Relaxed surfaces of NaCa3CoO6 (R-3c)

Miller indices refer to the conventional cell with roughly a = 9.0 Å, c = 10.9 Å. A slab's termination, or an adsorbate's site, needn't be the most stable one. Unless it was free, the lattice is the bulk crystal's, which may come from another functional.

A (11-20) slab (12 Ca, 4 Co, 4 Na and 24 O atoms, net moment 8 μB), relaxed in r2SCAN:
44
Lattice="6.3776 0 0 -0.0478 8.9855 0 0 0 22.7484" pbc="T T F"
O 5.939 0.907 6.447
O 3.592 3.579 6.446
Ca 5.541 5.179 6.507
Ca 3.942 8.297 6.507
Ca 1.578 2.245 6.906
O 3.543 6.143 6.961
O 5.936 7.332 6.965
O 1.941 0.026 7.27
O 1.213 4.465 7.266
Na 1.551 6.74 7.642
Co 3.093 4.512 7.83
Co 0.012 8.967 7.833
Na 4.766 2.246 7.91
O 4.627 0.023 8.522
O 4.906 4.471 8.522
O 0.394 1.588 8.825
O 2.76 2.909 8.824
Ca 4.74 6.739 9.176
O 2.627 5.487 9.307
O 0.478 7.994 9.306
Ca 2.479 0.621 9.554
Ca 0.675 3.875 9.553
Ca 5.665 0.62 10.696
Ca 3.862 3.876 10.695
O 5.815 5.486 10.943
O 3.666 7.995 10.942
Ca 1.553 6.741 11.072
O 3.581 1.589 11.424
O 5.947 2.906 11.425
O 1.436 0.023 11.727
O 1.714 4.473 11.727
Na 1.576 2.249 12.338
Co 6.28 4.513 12.417
Co 3.2 8.969 12.418
Na 4.74 6.741 12.605
O 5.129 0.029 12.98
O 4.399 4.467 12.979
Ca 4.765 2.249 13.342
O 0.354 6.148 13.287
O 2.749 7.335 13.287
Ca 2.351 5.183 13.743
Ca 0.751 8.298 13.743
O 2.75 0.912 13.802
O 0.401 3.588 13.803

A (11-20) slab with H added as an adsorbate (12 Ca, 4 Co, 1 H, 4 Na and 24 O atoms, net moment 9 μB), relaxed in r2SCAN with the first 15 atoms held:
45
Lattice="6.3776 0 0 -0.0478 8.9855 0 0 0 22.7484" pbc="T T F"
O 5.939 0.907 6.447
O 3.592 3.579 6.446
Ca 5.541 5.179 6.507
Ca 3.942 8.297 6.507
Ca 1.578 2.245 6.906
O 3.543 6.143 6.961
O 5.936 7.332 6.965
O 1.941 0.026 7.27
O 1.213 4.465 7.266
Na 1.551 6.74 7.642
Co 3.093 4.512 7.83
Co 0.012 8.967 7.833
Na 4.766 2.246 7.91
O 4.627 0.023 8.522
O 4.906 4.471 8.522
O 0.399 1.578 8.807
O 2.75 2.917 8.831
Ca 4.747 6.739 9.205
O 2.627 5.488 9.313
O 0.484 7.989 9.297
Ca 2.464 0.635 9.539
Ca 0.647 3.868 9.555
Ca 5.64 0.605 10.698
Ca 3.81 3.875 10.722
O 3.648 8.001 10.921
Ca 1.601 6.748 10.996
O 5.8 5.618 11.105
O 5.886 2.821 11.311
O 3.524 1.57 11.432
O 1.403 0.017 11.719
O 1.648 4.526 11.777
Na 1.528 2.256 12.339
Co 6.19 4.426 12.405
Co 3.135 8.942 12.381
Na 4.745 6.748 12.836
O 5.109 0.004 12.977
O 4.335 4.436 13.037
O 2.602 7.273 13.181
Ca 4.706 2.202 13.349
O 2.726 0.873 13.805
O 0.343 3.565 13.825
Ca 2.257 5.166 13.81
Ca 0.768 8.432 13.852
O 0.254 6.338 14.391
H 6.083 5.639 14.755

A (11-20) slab with H added as an adsorbate (12 Ca, 4 Co, 1 H, 4 Na and 24 O atoms, net moment 7 μB), relaxed in r2SCAN with the first 15 atoms held:
45
Lattice="6.3776 0 0 -0.0478 8.9855 0 0 0 22.7484" pbc="T T F"
O 5.939 0.907 6.447
O 3.592 3.579 6.446
Ca 5.541 5.179 6.507
Ca 3.942 8.297 6.507
Ca 1.578 2.245 6.906
O 3.543 6.143 6.961
O 5.936 7.332 6.965
O 1.941 0.026 7.27
O 1.213 4.465 7.266
Na 1.551 6.74 7.642
Co 3.093 4.512 7.83
Co 0.012 8.967 7.833
Na 4.766 2.246 7.91
O 4.627 0.023 8.522
O 4.906 4.471 8.522
O 0.393 1.596 8.825
O 2.768 2.91 8.836
Ca 4.748 6.734 9.189
O 2.626 5.483 9.316
O 0.484 8.006 9.307
Ca 2.476 0.63 9.562
Ca 0.67 3.889 9.557
Ca 5.67 0.622 10.69
Ca 3.871 3.869 10.664
O 5.789 5.499 10.926
O 3.65 8.011 10.93
Ca 1.537 6.733 11.069
O 3.595 1.608 11.456
O 5.948 2.925 11.457
O 1.435 0.035 11.74
O 1.742 4.477 11.763
Na 1.596 2.249 12.401
Co 6.352 4.493 12.403
Co 3.192 8.955 12.419
Na 4.713 6.739 12.54
O 5.09 8.975 12.97
O 4.392 4.491 13.316
O 0.274 6.122 13.346
O 2.721 7.291 13.26
Ca 4.842 2.174 13.373
Ca 0.748 8.278 13.742
O 2.786 0.864 13.83
O 0.44 3.533 13.888
Ca 2.182 5.159 13.862
H 4.973 4.755 14.049

A (11-20) slab with H added as an adsorbate (12 Ca, 4 Co, 1 H, 4 Na and 24 O atoms, net moment 7 μB), relaxed in r2SCAN with the first 15 atoms held:
45
Lattice="6.3776 0 0 -0.0478 8.9855 0 0 0 22.7484" pbc="T T F"
O 5.939 0.907 6.447
O 3.592 3.579 6.446
Ca 5.541 5.179 6.507
Ca 3.942 8.297 6.507
Ca 1.578 2.245 6.906
O 3.543 6.143 6.961
O 5.936 7.332 6.965
O 1.941 0.026 7.27
O 1.213 4.465 7.266
Na 1.551 6.74 7.642
Co 3.093 4.512 7.83
Co 0.012 8.967 7.833
Na 4.766 2.246 7.91
O 4.627 0.023 8.522
O 4.906 4.471 8.522
O 0.395 1.585 8.833
O 2.767 2.901 8.846
Ca 4.752 6.73 9.182
O 2.628 5.493 9.294
O 0.485 8.001 9.303
Ca 2.481 0.605 9.539
Ca 0.667 3.898 9.542
Ca 5.673 0.599 10.715
Ca 3.894 3.918 10.718
O 5.807 5.509 10.909
O 3.674 7.99 10.923
Ca 1.515 6.73 11.028
O 5.933 2.924 11.425
O 3.569 1.549 11.541
O 1.438 0.028 11.743
O 1.744 4.476 11.692
Na 1.554 2.255 12.156
Co 6.32 4.507 12.423
Co 3.219 8.938 12.392
Na 4.752 6.705 12.584
O 5.123 0.012 13.004
O 4.449 4.466 13.037
O 0.402 6.116 13.268
O 2.788 7.438 13.313
Ca 4.864 2.261 13.44
Ca 2.357 5.076 13.737
O 0.545 3.452 13.81
Ca 0.732 8.321 13.75
O 2.701 1.022 14.133
H 2.1 1.786 14.163

A (11-20) slab with H added as an adsorbate (12 Ca, 4 Co, 1 H, 4 Na and 24 O atoms, net moment 7 μB), relaxed in r2SCAN with the first 15 atoms held:
45
Lattice="6.3776 0 0 -0.0478 8.9855 0 0 0 22.7484" pbc="T T F"
O 5.939 0.907 6.447
O 3.592 3.579 6.446
Ca 5.541 5.179 6.507
Ca 3.942 8.297 6.507
Ca 1.578 2.245 6.906
O 3.543 6.143 6.961
O 5.936 7.332 6.965
O 1.941 0.026 7.27
O 1.213 4.465 7.266
Na 1.551 6.74 7.642
Co 3.093 4.512 7.83
Co 0.012 8.967 7.833
Na 4.766 2.246 7.91
O 4.627 0.023 8.522
O 4.906 4.471 8.522
O 0.392 1.59 8.827
O 2.758 2.916 8.835
Ca 4.747 6.726 9.195
O 2.621 5.486 9.313
O 0.481 7.996 9.295
Ca 2.474 0.633 9.546
Ca 0.661 3.897 9.558
Ca 5.655 0.602 10.695
Ca 3.852 3.893 10.724
O 3.639 7.98 10.911
O 5.797 5.559 11.006
Ca 1.571 6.725 10.99
O 3.582 1.558 11.444
O 5.934 2.913 11.414
O 1.411 0.019 11.709
O 1.661 4.485 11.763
Na 1.583 2.233 12.355
Co 6.251 4.414 12.428
Co 3.164 8.927 12.388
Na 4.679 6.705 12.601
O 4.373 4.399 13.04
O 5.06 8.94 12.971
O 2.602 7.223 13.188
Ca 4.776 2.192 13.385
O 2.737 0.822 13.817
Ca 2.325 5.056 13.765
O 0.163 6.051 13.784
Ca 0.756 8.361 13.757
O 0.387 3.432 13.854
H 5.979 5.544 14.383

A (11-20) slab with H added as an adsorbate (12 Ca, 4 Co, 1 H, 4 Na and 24 O atoms, net moment 7 μB), relaxed in r2SCAN with the first 15 atoms held:
45
Lattice="6.3776 0 0 -0.0478 8.9855 0 0 0 22.7484" pbc="T T F"
O 5.939 0.907 6.447
O 3.592 3.579 6.446
Ca 5.541 5.179 6.507
Ca 3.942 8.297 6.507
Ca 1.578 2.245 6.906
O 3.543 6.143 6.961
O 5.936 7.332 6.965
O 1.941 0.026 7.27
O 1.213 4.465 7.266
Na 1.551 6.74 7.642
Co 3.093 4.512 7.83
Co 0.012 8.967 7.833
Na 4.766 2.246 7.91
O 4.627 0.023 8.522
O 4.906 4.471 8.522
O 0.393 1.593 8.829
O 2.765 2.911 8.833
Ca 4.756 6.726 9.185
O 2.625 5.485 9.313
O 0.485 8.004 9.303
Ca 2.478 0.633 9.549
Ca 0.673 3.886 9.57
Ca 5.677 0.624 10.69
Ca 3.886 3.895 10.701
O 5.823 5.526 10.906
O 3.659 8 10.927
Ca 1.536 6.71 11.028
O 3.587 1.585 11.439
O 5.979 2.918 11.486
O 1.439 0.009 11.728
O 1.711 4.444 11.774
Na 1.579 2.235 12.408
Co 6.286 4.517 12.427
Co 3.202 8.938 12.398
Na 4.759 6.722 12.555
O 4.461 4.44 13.039
O 5.097 8.97 12.965
O 2.742 7.282 13.245
Ca 4.762 2.19 13.344
O 0.323 6.039 13.383
Ca 2.42 5.156 13.727
Ca 0.763 8.255 13.731
O 2.764 0.847 13.814
O 0.453 3.45 14.05
H 0.026 4.039 14.683
